Relaxed crystal structures

MgZnGe2O6 (R3), relaxed in HSE06:
{"group": "R3", "cell": {"a": 4.948, "c": 13.839}, "sites": [["Mg", "3a", 0, 0, 0.359], ["Zn", "3a", 0, 0, 0.6316], ["Ge", "3a", 0, 0, 0.1546], ["Ge", "3a", 0, 0, 0.8436], ["O", "9b", 0.3173, 0.0314, 0.2446], ["O", "9b", 0.6824, 0.9769, 0.7587]]}

CdZnGe2O6 (P-3), relaxed in HSE06:
{"group": "P-3", "cell": {"a": 5.03, "c": 9.754}, "sites": [["Cd", "2d", "2/3", "1/3", 0.0557], ["Zn", "2d", "2/3", "1/3", 0.4397], ["Ge", "2c", 0, 0, 0.2618], ["Ge", "2d", "1/3", "2/3", 0.2598], ["O", "6g", 0.6639, 0.7221, 0.1509], ["O", "6g", 0.6601, 0.9621, 0.3682]]}

ZnGa2GeO6 (Pna21), relaxed in r2SCAN:
{"group": "Pna2_1", "cell": {"a": 5.101, "b": 8.709, "c": 9.139}, "sites": [["Ga", "4a", 0.202, 0.1479, 0], ["Ga", "4a", 0.1955, 0.1481, 0.6035], ["Ge", "4a", 0.6878, 0.0185, 0.812], ["Zn", "4a", 0.8073, 0.1671, 0.3153], ["O", "4a", 0.9377, 0.3459, 0.4404], ["O", "4a", 0.5215, 0.4939, 0.443], ["O", "4a", 0.6304, 0.993, 0.2215], ["O", "4a", 0.1649, 0.145, 0.2003], ["O", "4a", 0.8483, 0.1651, 0.6881], ["O", "4a", 0.5471, 0.1672, 0.9447]]}

Cd2GeSiO6 (R3), relaxed in r2SCAN:
{"group": "R3", "cell": {"a": 4.999, "c": 15.007}, "sites": [["Cd", "3a", 0, 0, 0.367], ["Cd", "3a", 0, 0, 0.6344], ["Ge", "3a", 0, 0, 0.1622], ["Si", "3a", 0, 0, 0.8406], ["O", "9b", 0.339, 0.0631, 0.2374], ["O", "9b", 0.6887, 0.9565, 0.7669]]}
